Relaxed structures from a DFT study of interstitial Si at the C core of the basal 90° Shockley partial in SiC (P63mc)

They can include metastable forms and reference structures, such as a clean host or a free molecule. Learned potentials proposed many of the starting structures, and made any amorphous part.

The defect in the dipole's cell (C448Si449, charge +2), relaxed in r2SCAN:
897
Lattice="19.5527 -20.1928 -1.5565 17.7566 20.1928 1.5522 0 0 12.3107" pbc="T T T"
Si 8.958 -2.576 -0.072
C 17.56 -17.966 -0.013
Si 19.35 -17.339 -0.009
C 19.439 -15.448 -0.009
Si 15.931 -14.795 -0.011
Si 21.226 -14.816 -0.009
C 15.964 -12.908 -0.01
C 21.275 -12.916 -0.01
Si 14.202 -12.278 -0.011
Si 19.505 -12.287 -0.01
Si 24.837 -12.296 -0.013
C 14.206 -10.408 -0.011
C 19.52 -10.397 -0.011
C 24.86 -10.389 -0.01
Si 12.432 -9.797 -0.011
Si 17.745 -9.773 -0.012
Si 23.08 -9.751 -0.01
Si 28.429 -9.761 -0.012
C 12.423 -7.926 -0.016
C 17.732 -7.883 -0.013
C 23.079 -7.841 -0.01
C 28.442 -7.832 -0.007
Si 8.885 -7.336 -0.015
Si 14.189 -7.305 -0.015
Si 19.5 -7.247 -0.012
Si 24.86 -7.198 -0.008
Si 30.234 -7.211 -0.015
C 8.895 -5.466 -0.025
C 14.163 -5.433 -0.019
C 19.456 -5.357 -0.013
C 24.837 -5.285 -0.004
C 30.261 -5.292 -0.02
Si 10.68 -4.917 -0.021
Si 5.414 -4.785 -0.007
Si 15.909 -4.771 -0.015
Si 21.219 -4.71 -0.013
Si 32.081 -4.696 -0.011
Si 26.624 -4.623 0.029
C 10.709 -3.077 -0.029
C 5.499 -2.889 0.001
C 15.831 -2.88 -0.016
C 21.114 -2.813 -0.017
C 32.159 -2.787 -0.016
Si 14.06 -2.288 -0.017
Si 3.771 -2.225 0.002
Si 19.301 -2.204 -0.015
Si 24.66 -2.121 0.009
Si 30.374 -2.117 -0.028
C 13.903 -0.399 -0.019
C 3.939 -0.327 0.007
C 19.102 -0.318 -0.016
C 35.985 -0.305 -0.006
Si 12.15 0.21 0.015
C 26.573 -2.684 0.085
Si 27.183 0.548 0.353
Si 9.698 -0.459 0.49
C 11.287 -0.573 1.444
Si 25.075 0.543 1.414
C 20.206 -17.977 1.534
Si 22.008 -17.351 1.54
C 22.099 -15.457 1.533
C 16.794 -15.434 1.528
Si 18.572 -14.806 1.528
Si 23.895 -14.832 1.534
C 13.32 -12.884 1.529
C 18.616 -12.913 1.528
C 23.941 -12.925 1.53
Si 16.852 -12.285 1.527
Si 22.167 -12.287 1.529
C 11.548 -10.41 1.53
C 16.861 -10.404 1.527
C 22.187 -10.389 1.529
C 27.534 -10.402 1.528
Si 9.772 -9.803 1.53
Si 15.088 -9.786 1.528
Si 20.407 -9.762 1.528
Si 25.755 -9.748 1.529
C 9.77 -7.935 1.523
C 15.075 -7.906 1.527
C 20.398 -7.864 1.528
C 25.763 -7.828 1.531
Si 11.544 -7.342 1.53
Si 16.839 -7.274 1.526
Si 22.172 -7.225 1.529
Si 27.55 -7.19 1.536
C 11.539 -5.483 1.531
C 6.266 -5.427 1.531
C 16.801 -5.393 1.524
C 22.131 -5.33 1.529
C 27.56 -5.268 1.546
Si 8.036 -4.853 1.528
Si 13.29 -4.837 1.523
Si 18.553 -4.738 1.526
Si 23.902 -4.677 1.532
Si 29.386 -4.662 1.533
C 8.085 -2.962 1.513
C 13.258 -2.963 1.521
C 2.885 -2.854 1.544
C 18.455 -2.845 1.525
C 23.794 -2.78 1.532
C 29.453 -2.761 1.532
Si 11.512 -2.417 1.523
Si 6.375 -2.262 1.536
Si 16.663 -2.24 1.528
Si 21.96 -2.177 1.528
Si 33.11 -2.179 1.528
C 16.479 -0.351 1.528
C 1.313 -0.312 1.548
C 21.718 -0.293 1.525
C 33.34 -0.284 1.505
Si 14.669 0.261 1.523
Si 19.919 0.327 1.532
Si 35.144 0.337 1.526
Si 29.924 0.401 1.518
C 14.36 2.137 1.54
C 3.313 2.205 1.55
C 8.68 2.198 1.525
C 19.728 2.218 1.536
C 24.912 2.388 1.549
Si 10.61 2.7 1.523
Si 5.124 2.828 1.546
Si 16.142 2.807 1.542
Si 21.468 2.871 1.537
Si 31.85 2.898 1.543
C 10.615 4.619 1.53
C 5.218 4.72 1.543
C 16.049 4.694 1.54
C 21.392 4.753 1.544
C 31.912 4.779 1.543
Si 7.021 5.337 1.528
Si 12.423 5.272 1.54
Si 17.824 5.349 1.542
Si 28.42 5.464 1.548
C 7.06 7.248 1.536
C 12.42 7.195 1.543
C 17.786 7.244 1.544
C 23.114 7.29 1.549
C 28.42 7.326 1.545
Si 10.639 7.848 1.54
Si 15.998 7.855 1.545
Si 21.336 7.894 1.546
C 10.651 9.767 1.544
C 16 9.753 1.547
C 21.327 9.773 1.546
C 26.642 9.785 1.545
Si 14.223 10.392 1.546
Si 19.555 10.4 1.546
Si 24.867 10.395 1.546
C 14.249 12.302 1.549
C 19.574 12.293 1.548
C 24.869 12.268 1.545
Si 16.038 12.925 1.549
Si 21.349 12.911 1.547
C 21.395 14.798 1.549
Si 27.662 -2.103 1.599
C 6.469 -0.358 1.576
Si 3.107 0.315 1.555
C 30.075 2.29 1.556
Si 26.659 3.002 1.596
C 26.659 4.852 1.572
Si 23.141 5.412 1.55
Si 26.647 7.923 1.551
C 16.094 14.822 1.551
Si 17.889 15.45 1.551
C 17.996 17.349 1.555
Si 16.245 17.992 1.552
C 28.153 -0.241 1.716
Si 8.139 0.392 1.688
Si 8.957 -2.304 3.042
Si 24.696 -2.123 3.042
C 9.048 -0.389 3.043
C 30.793 -0.252 3.017
C 24.424 -0.237 2.999
Si 22.565 0.365 3.045
C 17.555 -17.965 3.066
Si 19.345 -17.337 3.07
C 19.436 -15.446 3.068
Si 15.94 -14.782 3.067
Si 21.222 -14.814 3.07
C 15.97 -12.9 3.068
C 21.272 -12.915 3.068
Si 14.205 -12.28 3.069
Si 19.503 -12.286 3.068
Si 24.837 -12.292 3.069
C 14.207 -10.41 3.069
C 19.519 -10.397 3.068
C 24.86 -10.386 3.068
Si 12.435 -9.802 3.069
Si 17.743 -9.773 3.068
Si 28.429 -9.757 3.069
Si 23.079 -9.749 3.068
C 12.428 -7.935 3.067
C 17.73 -7.883 3.068
C 23.079 -7.841 3.068
C 28.442 -7.829 3.076
Si 8.891 -7.337 3.062
Si 14.189 -7.303 3.069
Si 19.498 -7.248 3.067
Si 24.861 -7.198 3.069
Si 30.235 -7.21 3.077
C 8.903 -5.473 3.054
C 14.163 -5.429 3.07
C 19.453 -5.358 3.068
C 24.839 -5.287 3.068
C 30.263 -5.292 3.084
Si 10.659 -4.864 3.066
Si 5.417 -4.779 3.073
Si 15.916 -4.784 3.067
Si 21.216 -4.711 3.068
Si 32.087 -4.702 3.075
Si 26.627 -4.625 3.074
C 10.667 -2.992 3.066
C 5.508 -2.881 3.077
C 15.845 -2.905 3.068
C 21.106 -2.817 3.067
C 32.176 -2.803 3.079
C 26.58 -2.689 3.074
Si 14.068 -2.331 3.069
Si 3.775 -2.225 3.087
Si 19.294 -2.207 3.068
Si 30.406 -2.122 3.07
C 14.04 -0.493 3.07
C 3.931 -0.327 3.112
C 19.083 -0.321 3.066
C 35.98 -0.303 3.075
Si 10.863 0.185 3.136
Si 0.478 0.325 3.093
Si 5.704 0.293 3.143
Si 17.284 0.3 3.073
Si 32.551 0.366 3.055
C 11.453 2.027 3.085
C 5.997 2.182 3.096
C 17.068 2.191 3.072
C 22.357 2.25 3.076
C 32.695 2.255 3.077
C 27.52 2.378 3.143
Si 13.364 2.667 3.075
Si 7.826 2.835 3.093
Si 18.823 2.841 3.072
Si 24.068 2.939 3.099
Si 34.472 2.873 3.077
Si 29.271 3.003 3.089
C 13.317 4.604 3.077
C 7.901 4.712 3.083
C 18.733 4.726 3.077
C 24.027 4.807 3.099
C 29.292 4.851 3.082
Si 9.722 5.289 3.08
Si 15.118 5.294 3.078
Si 20.492 5.377 3.081
Si 31.063 5.437 3.082
Si 25.777 5.454 3.106
C 9.742 7.211 3.08
C 15.098 7.209 3.081
C 20.456 7.266 3.083
C 25.765 7.319 3.093
Si 13.315 7.842 3.081
Si 7.963 7.874 3.081
Si 18.674 7.877 3.082
Si 23.989 7.914 3.088
Si 29.306 7.921 3.084
C 13.324 9.753 3.083
C 18.669 9.765 3.084
C 23.983 9.782 3.084
Si 11.548 10.412 3.083
Si 16.893 10.394 3.084
Si 22.21 10.402 3.084
C 11.567 12.338 3.086
C 16.918 12.295 3.086
C 22.222 12.287 3.085
Si 13.365 12.944 3.085
Si 18.699 12.921 3.087
Si 23.994 12.887 3.084
C 13.41 14.847 3.086
C 18.755 14.813 3.089
Si 20.539 15.441 3.089
Si 15.219 15.463 3.088
C 15.32 17.364 3.089
Si 18.899 17.984 3.095
Si 27.86 0.572 3.425
Si 29.975 0.543 4.486
C 20.202 -17.974 4.609
Si 22.003 -17.346 4.617
C 22.094 -15.453 4.61
C 16.79 -15.435 4.606
Si 18.569 -14.806 4.607
Si 23.89 -14.828 4.611
C 13.317 -12.891 4.608
C 18.615 -12.913 4.607
C 23.937 -12.922 4.607
Si 16.851 -12.284 4.608
Si 22.165 -12.285 4.607
C 11.549 -10.411 4.608
C 16.86 -10.403 4.608
C 22.187 -10.388 4.606
C 27.534 -10.398 4.607
Si 9.774 -9.806 4.606
Si 15.087 -9.784 4.608
Si 20.407 -9.76 4.606
Si 25.756 -9.745 4.607
C 9.773 -7.943 4.598
C 15.074 -7.903 4.609
C 20.399 -7.861 4.606
C 25.762 -7.824 4.609
Si 11.542 -7.337 4.601
Si 16.838 -7.271 4.609
Si 22.175 -7.222 4.607
Si 27.545 -7.18 4.614
C 11.532 -5.477 4.6
C 6.271 -5.433 4.603
C 16.798 -5.39 4.612
C 22.139 -5.325 4.606
C 27.538 -5.244 4.624
Si 8.041 -4.846 4.586
Si 13.272 -4.816 4.607
Si 18.55 -4.737 4.608
Si 23.914 -4.67 4.605
Si 29.341 -4.612 4.609
C 8.096 -2.972 4.553
C 2.886 -2.855 4.624
C 13.22 -2.927 4.609
C 18.447 -2.843 4.608
C 23.828 -2.764 4.597
C 29.337 -2.635 4.605
Si 11.451 -2.383 4.649
Si 6.398 -2.27 4.619
Si 16.653 -2.236 4.61
Si 21.972 -2.175 4.599
Si 33.121 -2.18 4.609
C 1.331 -0.312 4.641
C 16.454 -0.348 4.613
C 21.724 -0.292 4.577
C 33.343 -0.285 4.606
Si 8.356 0.258 4.574
Si 14.628 0.267 4.63
Si 19.92 0.329 4.594
Si 35.143 0.338 4.616
Si 25.123 0.397 4.591
C 8.724 2.137 4.603
C 14.366 2.145 4.604
C 3.328 2.203 4.645
C 19.724 2.219 4.608
C 24.957 2.29 4.628
C 30.127 2.388 4.621
Si 10.615 2.712 4.636
Si 16.144 2.808 4.603
Si 21.463 2.871 4.612
Si 31.882 2.939 4.618
C 10.621 4.631 4.625
C 5.224 4.714 4.636
C 16.052 4.696 4.613
C 21.389 4.755 4.618
C 26.657 4.839 4.647
C 31.929 4.807 4.619
Si 7.025 5.344 4.632
Si 12.428 5.277 4.617
Si 17.825 5.35 4.614
Si 23.135 5.425 4.626
Si 28.42 5.453 4.631
C 12.422 7.201 4.619
C 17.788 7.245 4.619
C 7.06 7.254 4.625
C 23.111 7.298 4.625
C 28.421 7.319 4.625
Si 10.642 7.853 4.619
Si 16 7.857 4.616
Si 21.334 7.898 4.622
Si 26.647 7.922 4.629
C 10.652 9.771 4.622
C 16 9.755 4.619
C 21.326 9.776 4.622
C 26.642 9.782 4.622
Si 14.224 10.395 4.62
Si 19.555 10.402 4.622
Si 24.868 10.396 4.622
C 14.249 12.305 4.623
C 19.575 12.295 4.624
C 24.872 12.27 4.62
Si 16.038 12.926 4.624
Si 21.35 12.914 4.625
C 16.094 14.823 4.626
C 21.397 14.802 4.627
Si 17.889 15.452 4.629
C 17.996 17.352 4.634
Si 16.244 17.993 4.63
Si 27.392 -2.074 4.666
C 6.582 -0.368 4.668
Si 3.14 0.312 4.669
Si 5.148 2.815 4.657
Si 26.663 2.983 4.67
C 26.9 -0.233 4.78
C 10.963 -0.57 4.913
C 9.48 -0.564 5.736
C 17.555 -17.965 6.14
Si 19.343 -17.335 6.144
C 19.434 -15.445 6.145
Si 15.93 -14.795 6.145
Si 21.219 -14.812 6.146
C 15.964 -12.908 6.145
C 21.271 -12.913 6.145
Si 14.202 -12.279 6.145
Si 19.502 -12.285 6.145
Si 24.838 -12.292 6.143
C 14.205 -10.408 6.145
C 19.519 -10.396 6.145
C 24.86 -10.386 6.145
Si 12.432 -9.797 6.147
Si 17.744 -9.771 6.146
Si 28.43 -9.755 6.145
Si 23.08 -9.749 6.145
C 12.423 -7.926 6.146
C 17.732 -7.882 6.146
C 23.079 -7.84 6.146
C 28.442 -7.828 6.149
Si 8.888 -7.349 6.133
Si 14.184 -7.294 6.146
Si 19.5 -7.246 6.145
Si 24.861 -7.197 6.148
Si 30.235 -7.209 6.141
C 8.901 -5.498 6.116
C 14.152 -5.416 6.148
C 19.456 -5.356 6.145
C 30.261 -5.29 6.135
Si 5.413 -4.798 6.142
Si 15.899 -4.761 6.146
Si 21.218 -4.709 6.144
Si 32.081 -4.696 6.144
C 5.497 -2.91 6.139
C 15.807 -2.868 6.147
C 21.112 -2.812 6.14
C 32.158 -2.787 6.139
Si 8.989 -2.386 6.06
Si 19.298 -2.203 6.142
Si 30.373 -2.117 6.127
C 19.094 -0.316 6.14
C 24.265 -0.258 6.103
C 30.632 -0.221 6.08
Si 17.286 0.307 6.148
Si 22.508 0.359 6.127
Si 32.489 0.372 6.125
C 11.672 2.125 6.139
C 17.067 2.197 6.145
C 22.349 2.251 6.148
Si 13.455 2.787 6.144
Si 18.824 2.842 6.148
Si 24.064 2.943 6.15
C 24.837 -5.284 6.151
Si 10.663 -4.898 6.151
Si 26.625 -4.623 6.184
C 10.675 -3.069 6.167
C 26.574 -2.684 6.24
Si 14.025 -2.266 6.151
Si 3.787 -2.229 6.166
Si 24.661 -2.122 6.164
C 13.805 -0.379 6.157
C 4.029 -0.334 6.219
C 35.988 -0.304 6.151
Si 12.004 0.232 6.2
Si 0.475 0.327 6.168
C 6.06 2.161 6.203
C 32.683 2.255 6.154
C 27.51 2.36 6.221
Si 7.912 2.769 6.166
Si 34.466 2.87 6.157
Si 29.263 2.956 6.175
C 7.927 4.68 6.164
C 13.369 4.679 6.153
C 18.734 4.728 6.154
C 24.024 4.809 6.158
C 29.286 4.823 6.168
Si 9.736 5.301 6.164
Si 15.149 5.331 6.153
Si 20.494 5.378 6.157
Si 31.057 5.427 6.16
Si 25.777 5.452 6.179
C 9.744 7.221 6.161
C 15.115 7.232 6.158
C 20.458 7.266 6.16
C 25.765 7.317 6.169
Si 7.965 7.882 6.161
Si 13.325 7.852 6.155
Si 18.675 7.878 6.158
Si 23.989 7.913 6.164
Si 29.307 7.921 6.162
C 13.328 9.758 6.159
C 18.668 9.766 6.159
C 23.982 9.78 6.161
Si 11.551 10.411 6.161
Si 16.893 10.395 6.159
Si 22.21 10.401 6.161
C 11.573 12.329 6.165
C 16.917 12.295 6.162
C 22.222 12.285 6.161
Si 13.368 12.943 6.165
Si 18.699 12.921 6.163
Si 23.996 12.885 6.159
C 13.416 14.844 6.168
C 18.754 14.813 6.166
Si 20.538 15.44 6.168
Si 15.223 15.462 6.167
C 15.327 17.362 6.17
Si 18.902 17.984 6.177
Si 5.89 0.261 6.267
Si 27.185 0.549 6.506
Si 9.46 0.222 7.446
Si 8.034 -4.878 7.639
C 8.073 -3.032 7.574
Si 25.074 0.543 7.571
C 8.964 2.119 7.622
C 20.198 -17.975 7.682
Si 21.998 -17.346 7.683
C 22.092 -15.453 7.683
C 16.792 -15.433 7.683
Si 18.57 -14.805 7.683
Si 23.889 -14.827 7.678
C 13.32 -12.885 7.685
C 18.615 -12.912 7.684
C 23.937 -12.922 7.68
Si 16.851 -12.284 7.683
Si 22.164 -12.285 7.683
C 11.548 -10.412 7.686
C 16.86 -10.403 7.683
C 22.187 -10.388 7.684
C 27.536 -10.4 7.683
Si 9.773 -9.804 7.685
Si 15.087 -9.784 7.683
Si 20.407 -9.761 7.684
Si 25.756 -9.747 7.684
C 9.771 -7.939 7.679
C 15.075 -7.903 7.681
C 20.399 -7.863 7.684
C 25.764 -7.827 7.686
Si 11.541 -7.333 7.689
Si 16.838 -7.266 7.682
Si 22.173 -7.225 7.684
Si 27.55 -7.188 7.692
C 11.528 -5.472 7.694
C 6.259 -5.446 7.682
C 16.796 -5.381 7.681
C 22.132 -5.33 7.684
C 27.56 -5.268 7.701
Si 13.265 -4.799 7.685
Si 18.55 -4.733 7.682
Si 23.903 -4.677 7.687
Si 29.386 -4.662 7.688
C 2.887 -2.864 7.698
C 13.202 -2.908 7.693
C 18.447 -2.839 7.68
C 23.794 -2.78 7.687
C 29.453 -2.76 7.688
Si 6.372 -2.352 7.688
Si 11.435 -2.313 7.686
Si 16.652 -2.226 7.681
Si 21.961 -2.176 7.682
Si 33.108 -2.18 7.683
C 1.325 -0.313 7.704
C 16.449 -0.338 7.683
C 21.719 -0.292 7.678
C 33.336 -0.284 7.658
Si 3.129 0.313 7.718
Si 14.645 0.283 7.689
Si 19.92 0.33 7.683
Si 35.139 0.338 7.678
Si 29.923 0.402 7.673
C 3.321 2.205 7.709
C 14.391 2.174 7.688
C 19.727 2.221 7.688
C 30.074 2.29 7.711
C 24.912 2.388 7.704
Si 5.145 2.816 7.709
Si 10.754 2.771 7.684
Si 16.16 2.822 7.688
Si 21.467 2.872 7.69
Si 31.849 2.897 7.698
C 5.222 4.716 7.702
C 10.678 4.669 7.695
C 16.064 4.71 7.693
C 21.392 4.755 7.697
C 31.911 4.779 7.699
C 26.659 4.852 7.727
Si 7.028 5.338 7.688
Si 12.462 5.318 7.695
Si 17.833 5.357 7.694
Si 23.141 5.413 7.705
Si 28.42 5.463 7.703
C 12.436 7.225 7.697
C 7.06 7.251 7.696
C 17.793 7.251 7.698
C 23.115 7.29 7.703
C 28.421 7.325 7.7
Si 10.647 7.858 7.699
Si 16.007 7.867 7.697
Si 21.336 7.894 7.699
Si 26.647 7.922 7.706
C 10.653 9.774 7.701
C 16.002 9.761 7.699
C 21.327 9.773 7.699
C 26.642 9.783 7.7
Si 14.225 10.397 7.7
Si 19.554 10.399 7.7
Si 24.866 10.393 7.699
C 14.249 12.305 7.703
C 19.572 12.291 7.701
C 24.869 12.263 7.697
Si 16.039 12.926 7.703
Si 21.348 12.907 7.701
C 16.094 14.822 7.705
C 21.393 14.791 7.702
Si 17.889 15.45 7.707
C 17.997 17.348 7.712
Si 16.247 17.992 7.708
Si 27.661 -2.103 7.755
C 11.228 -0.419 7.755
Si 26.659 3.002 7.752
C 6.729 -0.51 7.879
C 28.151 -0.241 7.871
C 8.226 -0.509 8.591
Si 8.822 -2.337 9.099
C 17.554 -17.965 9.22
Si 19.343 -17.337 9.222
C 19.435 -15.446 9.223
Si 15.94 -14.783 9.223
Si 21.221 -14.813 9.222
C 15.97 -12.901 9.223
C 21.271 -12.914 9.222
Si 14.204 -12.281 9.224
Si 19.502 -12.286 9.223
Si 24.839 -12.296 9.217
C 14.207 -10.411 9.223
C 19.519 -10.396 9.223
C 24.861 -10.389 9.222
Si 12.435 -9.801 9.223
Si 17.743 -9.772 9.222
Si 23.08 -9.751 9.223
Si 28.429 -9.758 9.224
C 12.429 -7.935 9.219
C 17.731 -7.881 9.221
C 23.08 -7.842 9.223
C 28.442 -7.829 9.231
Si 8.887 -7.339 9.214
Si 14.189 -7.298 9.217
Si 19.499 -7.246 9.222
Si 24.861 -7.199 9.224
Si 30.235 -7.21 9.233
C 8.889 -5.477 9.198
C 14.161 -5.422 9.213
C 19.454 -5.357 9.221
C 24.84 -5.288 9.223
C 30.263 -5.291 9.24
Si 5.409 -4.807 9.229
Si 10.633 -4.841 9.207
Si 15.904 -4.761 9.219
Si 21.216 -4.71 9.222
Si 32.086 -4.703 9.231
Si 26.627 -4.625 9.23
C 5.499 -2.925 9.241
C 10.591 -2.941 9.21
C 15.819 -2.868 9.219
C 21.107 -2.816 9.22
C 32.175 -2.803 9.234
C 26.58 -2.688 9.229
Si 14.044 -2.26 9.217
Si 3.779 -2.24 9.238
Si 19.296 -2.204 9.219
Si 24.696 -2.123 9.197
Si 30.405 -2.122 9.226
C 13.838 -0.371 9.235
C 19.085 -0.318 9.214
C 30.791 -0.252 9.172
C 35.972 -0.303 9.224
C 24.424 -0.237 9.154
Si 12.032 0.229 9.235
Si 0.466 0.326 9.236
Si 17.29 0.308 9.217
Si 22.565 0.366 9.199
Si 32.549 0.366 9.21
C 6.04 2.148 9.225
C 11.686 2.117 9.239
C 17.074 2.2 9.227
C 22.355 2.251 9.231
C 32.694 2.255 9.232
Si 7.916 2.754 9.154
Si 13.469 2.791 9.237
Si 18.828 2.846 9.227
Si 34.47 2.873 9.232
Si 29.271 3.003 9.245
C 7.931 4.666 9.2
C 13.375 4.683 9.234
C 18.737 4.731 9.233
C 29.292 4.851 9.238
Si 9.744 5.287 9.228
Si 15.154 5.336 9.235
Si 20.495 5.379 9.236
Si 31.063 5.437 9.237
C 9.746 7.212 9.236
C 15.117 7.236 9.237
C 20.459 7.267 9.238
C 25.765 7.318 9.248
Si 7.966 7.877 9.233
Si 13.326 7.857 9.239
Si 18.677 7.88 9.237
Si 23.989 7.913 9.243
Si 29.306 7.919 9.24
C 13.327 9.762 9.241
C 18.669 9.767 9.239
C 23.982 9.78 9.239
Si 11.55 10.416 9.241
Si 16.894 10.396 9.24
Si 22.208 10.398 9.239
C 11.567 12.341 9.243
C 16.917 12.295 9.242
C 22.217 12.278 9.24
Si 13.365 12.945 9.242
Si 18.698 12.919 9.242
Si 23.99 12.876 9.236
C 13.41 14.848 9.242
C 18.754 14.81 9.244
Si 20.538 15.433 9.243
Si 15.219 15.462 9.243
C 15.319 17.363 9.243
Si 18.903 17.981 9.25
C 3.957 -0.34 9.26
Si 5.753 0.252 9.28
C 27.52 2.378 9.299
Si 24.067 2.939 9.254
C 24.026 4.807 9.254
Si 25.777 5.454 9.262
Si 27.86 0.572 9.581
Si 8.337 0.257 10.321
Si 29.975 0.543 10.643
Si 11.542 -7.336 10.748
C 11.532 -5.471 10.734
Si 8.023 -4.868 10.727
C 8.066 -2.989 10.698
C 13.243 -2.944 10.749
Si 11.489 -2.407 10.739
C 21.724 -0.292 10.731
Si 19.921 0.329 10.746
Si 25.122 0.397 10.748
C 8.751 2.11 10.7
Si 7.029 5.325 10.748
C 20.203 -17.976 10.76
Si 22.003 -17.348 10.76
C 22.097 -15.455 10.76
C 16.792 -15.436 10.762
Si 18.571 -14.808 10.763
Si 23.893 -14.83 10.754
C 13.317 -12.89 10.763
C 18.616 -12.914 10.763
C 23.94 -12.925 10.757
Si 16.852 -12.285 10.763
Si 22.166 -12.287 10.76
C 11.547 -10.409 10.762
C 16.861 -10.404 10.762
C 22.187 -10.389 10.761
C 27.533 -10.405 10.759
Si 9.772 -9.802 10.763
Si 15.088 -9.785 10.76
Si 20.408 -9.761 10.761
Si 25.756 -9.748 10.761
C 9.769 -7.933 10.757
C 15.076 -7.904 10.757
C 20.4 -7.862 10.76
C 25.762 -7.827 10.764
Si 16.839 -7.268 10.758
Si 22.176 -7.223 10.761
Si 27.545 -7.181 10.77
C 6.26 -5.445 10.766
C 16.798 -5.384 10.756
C 22.139 -5.325 10.761
C 27.538 -5.245 10.78
Si 13.284 -4.825 10.751
Si 18.551 -4.735 10.759
Si 23.914 -4.67 10.76
Si 29.341 -4.613 10.765
C 2.882 -2.861 10.774
C 18.451 -2.842 10.758
C 23.828 -2.764 10.752
C 29.337 -2.635 10.761
Si 6.377 -2.276 10.777
Si 16.661 -2.229 10.756
Si 21.973 -2.175 10.753
Si 33.121 -2.18 10.764
Si 27.391 -2.074 10.822
C 11.325 -0.514 10.784
C 6.612 -0.383 10.839
C 1.307 -0.313 10.775
C 16.474 -0.341 10.756
C 33.342 -0.285 10.761
Si 3.101 0.314 10.783
Si 14.683 0.28 10.754
Si 35.141 0.337 10.769
C 3.316 2.205 10.773
C 14.398 2.169 10.775
C 19.724 2.22 10.766
C 24.956 2.29 10.784
C 30.128 2.388 10.777
Si 10.678 2.674 10.757
Si 5.138 2.819 10.761
Si 16.165 2.822 10.771
Si 21.462 2.872 10.769
Si 31.883 2.938 10.774
Si 26.662 2.983 10.826
C 10.639 4.61 10.77
C 5.221 4.715 10.766
C 16.065 4.709 10.773
C 21.389 4.756 10.775
C 26.657 4.839 10.803
C 31.929 4.807 10.775
Si 12.439 5.289 10.77
Si 17.834 5.356 10.774
Si 23.135 5.425 10.782
Si 28.42 5.453 10.787
C 7.062 7.242 10.765
C 12.424 7.207 10.774
C 17.793 7.25 10.776
C 23.111 7.298 10.782
C 28.42 7.318 10.78
Si 10.642 7.853 10.775
Si 16.006 7.866 10.777
Si 21.334 7.897 10.779
Si 26.647 7.922 10.785
C 10.652 9.771 10.778
C 16.002 9.76 10.779
C 21.325 9.774 10.779
C 26.642 9.783 10.778
Si 14.224 10.397 10.78
Si 19.553 10.399 10.779
Si 24.866 10.393 10.778
C 14.249 12.306 10.781
C 19.571 12.29 10.781
C 24.869 12.266 10.776
Si 16.038 12.926 10.781
Si 21.345 12.904 10.779
C 16.093 14.822 10.782
C 21.39 14.787 10.782
Si 17.888 15.45 10.783
C 17.994 17.349 10.785
Si 16.242 17.992 10.783
C 26.9 -0.233 10.936
C 9.897 -0.364 11.078
C 30.634 -0.221 12.236
C 24.262 -0.259 12.258
Si 0.47 0.326 12.317
Si 5.731 0.296 12.321
Si 17.299 0.304 12.296
Si 22.506 0.358 12.283
Si 32.491 0.372 12.281
C 11.649 2.08 12.315
C 5.994 2.179 12.308
C 17.07 2.194 12.312
C 22.348 2.25 12.304
C 32.685 2.255 12.311
Si 7.829 2.776 12.254
Si 13.444 2.78 12.31
Si 18.826 2.841 12.31
Si 24.063 2.942 12.306
Si 34.468 2.869 12.313
Si 29.263 2.956 12.331
C 7.909 4.677 12.285
C 13.358 4.668 12.311
C 18.734 4.727 12.314
C 24.024 4.808 12.314
C 29.286 4.823 12.324
Si 9.723 5.279 12.298
Si 15.143 5.326 12.311
Si 20.494 5.377 12.316
Si 31.056 5.428 12.316
Si 25.776 5.452 12.335
C 9.741 7.207 12.31
C 15.11 7.227 12.313
C 20.458 7.266 12.318
C 25.765 7.317 12.325
Si 13.32 7.843 12.315
Si 7.964 7.872 12.308
Si 18.675 7.878 12.317
Si 23.989 7.913 12.321
Si 29.306 7.922 12.317
C 13.326 9.752 12.318
C 18.668 9.765 12.319
C 23.982 9.781 12.318
Si 11.551 10.408 12.318
Si 16.893 10.394 12.319
Si 22.209 10.399 12.318
C 11.573 12.327 12.32
C 16.917 12.294 12.32
C 22.219 12.28 12.318
Si 13.368 12.942 12.321
Si 18.698 12.919 12.32
Si 23.991 12.877 12.317
C 13.416 14.844 12.324
C 18.752 14.811 12.322
Si 20.536 15.435 12.321
Si 15.222 15.462 12.322
C 15.327 17.362 12.324
Si 18.897 17.982 12.325
C 27.51 2.36 12.377
